Relaxed surfaces of Ba2Co3O8 (I-42m)

Miller indices refer to the conventional cell with roughly a = 9.6 Å, c = 10.0 Å. A slab's termination, or an adsorbate's site, needn't be the most stable one. Unless it was free, the lattice is the bulk crystal's, which may come from another functional.

A (100) slab (12 Ba, 18 Co and 48 O atoms, net moment 24 μB), relaxed in r2SCAN with the first 26 atoms held:
78
Lattice="9.6056 0 0 0 9.8571 0 0 0 29.0768" pbc="T T F"
O 4.331 1.454 12.703
O 5.275 8.403 12.703
O 1.604 3.294 12.921
O 8.002 6.563 12.921
Co 0 2.464 13.175
Co 2.373 4.929 13.175
Co 7.232 4.929 13.175
Co 0 7.393 13.175
O 8.002 3.294 13.429
O 1.604 6.563 13.429
O 5.275 1.454 13.647
O 4.331 8.403 13.647
O 0.254 1.635 14.779
O 9.352 8.223 14.779
O 3.116 4.659 14.862
O 6.49 5.198 14.862
Ba 2.951 1.97 15.027
Ba 6.655 7.888 15.027
Co 0 0 15.548
Co 4.803 4.929 15.605
Ba 7.754 2.959 16.126
Ba 1.852 6.898 16.126
O 7.919 0.27 16.291
O 1.687 9.587 16.291
O 5.057 3.294 16.374
O 4.549 6.563 16.374
O 3.102 1.712 8.06
O 6.504 8.145 8.06
O 6.333 1.604 8.366
O 3.272 8.253 8.366
Co 4.713 2.223 8.52
Co 4.893 7.635 8.52
Co 2.705 0.052 8.571
Co 6.901 9.805 8.571
O 9.283 3.756 8.859
O 8.419 4.663 8.854
O 1.186 5.194 8.854
O 0.323 6.101 8.859
O 4.578 3.324 9.909
O 5.027 6.533 9.909
O 1.734 0.242 10.151
O 7.871 9.615 10.151
Ba 1.884 2.948 10.278
Ba 7.722 6.91 10.278
Co 0 0 10.769
Co 4.803 4.929 10.755
Ba 6.687 1.985 11.328
Ba 2.918 7.872 11.328
O 6.468 4.671 11.503
O 3.137 5.186 11.503
O 9.358 1.66 11.554
O 0.247 8.198 11.554
O 3.107 1.731 17.751
O 6.498 8.126 17.751
Co 2.424 0.038 17.977
Co 4.768 2.508 17.999
Co 4.837 7.35 17.999
Co 7.181 9.819 17.977
O 6.326 1.561 18.101
O 3.279 8.296 18.101
O 9.106 3.425 18.411
O 8.1 4.399 18.386
O 1.505 5.459 18.386
O 0.5 6.432 18.411
O 1.695 0.11 19.658
Ba 1.833 3.05 19.719
O 4.681 3.248 19.65
O 4.925 6.609 19.65
Ba 7.773 6.807 19.719
O 7.91 9.747 19.658
Ba 7.301 2.559 20.294
Ba 2.304 7.298 20.294
Co 0 0 20.414
Co 4.803 4.929 20.452
O 9.578 1.631 20.951
O 6.429 4.883 20.987
O 3.177 4.974 20.987
O 0.027 8.226 20.951

A (103) slab (16 Ba, 24 Co and 64 O atoms, net moment 40 μB), relaxed in r2SCAN with the first 40 atoms held:
104
Lattice="9.6056 0 0 4.8028 15.228 0 0 0 28.0868" pbc="T T F"
O 9.352 0.692 11.962
O 5.057 5.774 11.978
Ba 6.655 1.036 12.199
O 12.721 11.013 12.198
O 9.133 14.791 12.157
O 10.078 4.762 12.515
Co 7.232 9.33 12.489
Co 11.979 9.33 12.489
O 10.078 13.898 12.463
Ba 1.852 2.396 12.779
O 9.133 3.868 12.821
O 3.116 7.646 12.78
O 4.549 2.739 13.016
O 5.057 12.885 13
Co 4.803 7.031 13.275
O 6.49 7.821 13.29
Co 4.803 14.672 13.266
Ba 7.754 12.759 13.397
O 8.002 10.099 13.953
O 6.407 15.18 13.969
O 11.209 9.618 14.118
O 12.805 14.7 14.133
Ba 12.556 12.04 14.689
O 6.49 1.75 14.797
Co 4.803 2.54 14.811
Co 9.606 10.127 14.821
O 4.549 6.832 15.071
O 9.86 11.913 15.087
O 3.116 1.925 15.307
O 9.133 5.703 15.266
Ba 11.458 7.175 15.308
Co 2.373 0.241 15.598
Co 7.232 0.241 15.598
O 10.078 4.809 15.572
O 5.275 10.901 15.624
Ba 6.655 8.535 15.888
O 4.331 10.007 15.93
O 7.919 13.786 15.889
O 5.057 3.797 16.109
O 9.352 8.878 16.125
O 3.821 2.264 8.383
O 10.263 13.483 8.405
O 6.939 12.632 8.474
O 1.754 4.615 8.569
Ba 8.042 15.108 8.725
Co 9.789 5.273 8.879
O 4.398 8.664 8.923
O 5.207 14.838 8.945
O 8.093 4.689 9.028
O 9.399 9.963 9.015
Ba 6.799 10.086 9.121
Co 5.406 13.122 9.062
Co 2.725 3.162 9.345
O 5.309 7.787 9.357
Co 7.401 3.142 9.591
O 7.948 1.49 9.708
Ba 11.469 11.38 9.687
O 10.149 13.727 9.707
O 9.885 6.806 9.775
O 4.491 11.844 9.875
Co 9.624 8.598 10.078
Co 9.686 0.915 10.164
O 1.71 1.726 10.175
Ba 3.012 6.662 10.265
O 3.172 4.029 10.915
O 11.267 9.019 10.853
O 6.361 3.496 10.981
O 8.044 8.537 11.063
Ba 7.741 5.95 11.577
Co 4.77 4.001 11.738
O 6.479 10.833 11.661
Co 4.795 11.615 11.704
Co 4.77 5.57 16.349
Co 9.598 13.184 16.383
O 11.282 13.966 16.425
Ba 7.741 3.621 16.51
O 8.044 1.034 17.023
O 6.361 6.074 17.106
O 1.661 0.551 17.234
O 3.172 5.541 17.171
Ba 3.012 2.909 17.821
O 11.316 7.844 17.912
Co 9.686 8.656 17.922
Co 9.624 0.972 18.009
O 9.294 12.955 18.212
O 9.885 2.765 18.312
O 7.948 8.08 18.379
O 5.346 11.071 18.38
Ba 6.666 13.419 18.4
Co 7.401 6.429 18.496
O 5.309 1.784 18.73
Co 2.725 6.409 18.742
Co 10.209 11.676 19.025
Ba 11.602 14.713 18.966
O 8.093 4.882 19.059
O 10.01 9.961 19.141
O 14.202 14.835 19.072
O 4.398 0.906 19.164
Co 9.789 4.298 19.208
Ba 3.24 9.691 19.362
O 1.754 4.956 19.518
O 11.742 12.167 19.612
O 3.821 7.307 19.703
O 5.461 11.316 19.682

A (100) slab (12 Ba, 18 Co and 48 O atoms, net moment 24 μB), relaxed in r2SCAN with the first 38 atoms held:
78
Lattice="9.6056 0 0 0 9.8571 0 0 0 30.9346" pbc="T T F"
O 4.331 1.454 12.703
O 5.275 8.403 12.703
O 1.604 3.294 12.921
O 8.002 6.563 12.921
Co 0 2.464 13.175
Co 2.373 4.929 13.175
Co 7.232 4.929 13.175
Co 0 7.393 13.175
O 8.002 3.294 13.429
O 1.604 6.563 13.429
O 5.275 1.454 13.647
O 4.331 8.403 13.647
O 0.254 1.635 14.779
O 9.352 8.223 14.779
O 3.116 4.659 14.862
O 6.49 5.198 14.862
Ba 2.951 1.97 15.027
Ba 6.655 7.888 15.027
Co 0 0 15.548
Co 4.803 4.929 15.605
Ba 7.754 2.959 16.126
Ba 1.852 6.898 16.126
O 7.919 0.27 16.291
O 1.687 9.587 16.291
O 5.057 3.294 16.374
O 4.549 6.563 16.374
O 0.472 3.475 17.506
O 9.133 6.382 17.506
O 3.199 1.635 17.724
O 6.407 8.223 17.724
Co 2.43 0 17.978
Co 7.176 0 17.978
Co 4.803 2.464 17.978
Co 4.803 7.393 17.978
O 6.407 1.635 18.232
O 3.199 8.223 18.232
O 9.133 3.475 18.45
O 0.472 6.382 18.45
O 9.297 3.758 9.023
O 8.425 4.662 9.02
O 1.18 5.196 9.02
O 0.309 6.099 9.023
O 4.599 3.304 10.269
O 5.007 6.553 10.269
Ba 2.033 2.838 10.367
Ba 7.573 7.019 10.367
O 1.661 0.234 10.573
O 7.945 9.624 10.573
Co 4.803 4.929 10.784
Co 0 0 10.989
Ba 6.645 1.993 11.328
Ba 2.96 7.864 11.328
O 9.352 1.731 11.528
O 6.49 4.698 11.51
O 3.115 5.16 11.51
O 0.254 8.126 11.528
O 4.584 3.238 19.648
O 5.022 6.619 19.648
O 1.717 0.228 19.679
O 7.888 9.629 19.679
Ba 1.879 2.936 19.775
Ba 7.727 6.921 19.775
Co 0 0 20.351
Co 4.803 4.929 20.381
Ba 6.842 2.1 20.738
Ba 2.764 7.757 20.738
O 6.56 4.713 20.989
O 3.046 5.144 20.989
O 9.42 1.665 21.22
O 0.186 8.192 21.22
Co 9.565 2.737 22.624
Co 7.531 4.904 22.585
Co 2.074 4.953 22.585
Co 0.041 7.12 22.624
O 1.614 3.271 22.843
O 7.992 6.586 22.843
O 7.932 3.236 23.075
O 1.674 6.621 23.075

A (101) slab (8 Ba, 12 Co and 32 O atoms, net moment 20 μB), relaxed in r2SCAN with the first 20 atoms held:
52
Lattice="8.3919 0 0 2.8945 7.8769 0 0 0 28.9306" pbc="T T F"
Ba 3.76 0.365 12.127
O 2.561 5.689 12.347
O 7.587 3.238 12.408
O 8.143 5.993 12.538
O 6.514 0.645 12.711
O 5.339 5.784 12.784
Co 6.888 4.807 13.128
Co 9.693 6.765 13.108
O 2.916 2.611 13.475
O 3.997 2.214 14.151
O 6.514 4.236 14.82
Ba 3.76 4.882 14.779
O 10.269 6.857 14.836
Ba 7.718 1.788 14.876
O 1.749 0.645 15.504
O 1.749 1.797 16.18
Co 6.799 4.745 16.547
Co 9.604 6.703 16.527
O 6.328 0.617 16.871
O 5.248 5.619 16.945
O 0.667 0.035 8.003
O 5.075 3.11 7.989
O 7.766 6.656 8.021
Ba 6.594 0.985 8.147
Ba 5.144 5.754 8.176
O 7.831 5.724 8.969
Co 1.277 0.807 9.473
Co 4.147 2.819 9.476
O 2.561 2.028 9.948
O 3.731 4.603 10.027
O 8.15 1.794 10.05
O 5.341 1.604 10.376
O 4.845 7.186 10.412
Ba 9.48 4.132 10.763
Co 6.884 1.846 11.389
Co 4.117 5.822 11.383
O 8.035 5.965 17.085
O 2.4 5.451 17.226
O 7.461 3.234 17.295
Ba 3.616 0.224 17.467
Co 6.662 1.838 18.244
Co 3.946 5.778 18.22
O 4.956 2.123 18.818
O 4.406 7.419 18.942
Ba 9.107 4.43 19.083
O 9.126 7.251 19.592
Co 0.922 1.03 19.663
O 7.841 1.981 19.677
Co 3.749 3.017 19.662
O 3.544 4.739 19.658
O 7.933 6.894 19.896
O 2.248 2.183 19.999

A (110) slab (8 Ba, 12 Co and 32 O atoms, net moment 18 μB), relaxed in r2SCAN with the first 18 atoms held:
52
Lattice="8.3919 0 0 -2.6029 7.9781 0 0 0 28.3342" pbc="T T F"
O 4.935 6.801 12.306
O 1.394 0.784 12.974
O 0.313 1.569 12.974
O 4.984 2.806 12.974
Ba 6.752 4.846 12.974
O 1.122 5.608 12.974
Ba 2.513 7.922 12.974
O 4.935 6.801 13.642
Co 4.285 2.98 14.692
Co 1.504 4.998 14.692
O 3.911 1.232 15.057
O -0.042 4.1 15.057
O 2.736 3.771 15.36
O 5.54 4.089 15.416
O 2.169 6.535 15.416
Ba 1.157 1.594 15.593
Co 4.196 0 16.37
Co -1.301 3.989 16.37
O 6.656 5.138 8.164
O 2.82 7.921 8.164
Co 6.873 0.855 8.515
Co -1.319 6.799 8.515
O 7.567 2.435 8.708
O -0.033 7.949 8.708
Ba 3.975 5.479 8.892
O 5.532 7.624 8.958
Co 7.086 3.991 9.505
Co 1.596 7.975 9.505
Ba 1.192 1.643 10.426
O 5.539 4.11 10.524
O 2.19 6.541 10.524
O 2.747 3.786 10.591
O 3.957 1.241 10.828
O -0.048 4.147 10.828
Co 4.311 2.976 11.251
Co 1.492 5.022 11.251
Ba 4.092 5.639 17.055
O 2.649 0.118 17.285
O -0.709 2.555 17.285
O 5.478 0.115 17.649
O -1.589 5.243 17.649
O 5.672 7.817 17.571
Co 7.01 1.049 18.213
Co -1.177 6.99 18.213
O 3.427 3.594 18.699
O 2.353 4.372 18.699
Ba 3.804 0.954 19.627
O 1.27 1.75 19.641
O 6.392 1.823 19.631
Ba -0.273 3.912 19.627
O -0.249 6.642 19.631
O 1.649 2.272 20.805

A (001) slab (12 Ba, 18 Co and 48 O atoms, net moment 30 μB), relaxed in r2SCAN with the first 26 atoms held:
78
Lattice="9.6056 0 0 0 9.6056 0 0 0 29.4015" pbc="T T F"
O 4.331 4.331 12.829
O 5.275 5.275 12.829
O 6.407 0.254 13.009
O 9.352 3.199 13.009
O 0.254 6.407 13.009
O 3.199 9.352 13.009
Ba 6.655 2.951 13.344
Ba 2.951 6.655 13.344
Co 4.803 0 13.839
Co 0 4.803 13.839
Ba 1.852 1.852 14.334
Ba 7.754 7.754 14.334
O 4.549 1.604 14.669
O 1.604 4.549 14.669
O 8.002 5.057 14.669
O 5.057 8.002 14.669
O 9.133 0.472 14.85
O 0.472 9.133 14.85
O 6.49 3.116 16.034
O 3.116 6.49 16.034
Co 4.803 2.373 16.303
Co 2.373 4.803 16.303
Co 7.232 4.803 16.303
Co 4.803 7.232 16.303
O 3.116 3.116 16.573
O 6.49 6.49 16.573
O 0.473 0.473 7.834
O 9.133 9.133 7.834
O 5.067 1.609 8.462
Ba 7.735 1.871 8.525
O 7.996 4.539 8.462
O 1.609 5.067 8.462
Ba 1.871 7.735 8.525
O 4.539 7.996 8.462
Co 4.803 0 8.973
Co 0 4.803 8.973
Ba 2.987 2.987 9.465
Ba 6.618 6.618 9.465
O 3.139 0.277 9.705
O 0.277 3.139 9.705
O 9.329 6.467 9.705
O 6.467 9.329 9.705
O 5.275 4.331 10.068
O 4.331 5.275 10.068
O 7.968 1.637 11.13
O 1.637 7.968 11.13
Co 2.439 0.03 11.373
Co 0.03 2.439 11.373
Co 9.576 7.167 11.373
Co 7.167 9.576 11.373
O 1.742 1.742 11.658
O 7.863 7.863 11.658
O 0.473 0.473 17.803
O 9.133 9.133 17.803
O 5.07 1.612 17.94
O 7.993 4.536 17.94
O 1.612 5.07 17.94
O 4.536 7.993 17.94
Ba 7.743 1.862 18.303
Ba 1.862 7.743 18.303
Co 4.803 0 18.756
Co 0 4.803 18.756
Ba 2.996 2.996 19.277
Ba 6.609 6.609 19.277
O 3.22 0.259 19.615
O 0.259 3.22 19.615
O 9.347 6.386 19.615
O 6.386 9.347 19.615
O 5.276 4.33 19.814
O 4.33 5.276 19.814
Co 2.179 0.185 21.065
O 8.189 1.417 21.133
Co 0.185 2.179 21.065
Co 9.421 7.427 21.065
O 1.417 8.189 21.133
Co 7.427 9.421 21.065
O 1.828 1.828 21.707
O 7.777 7.777 21.707
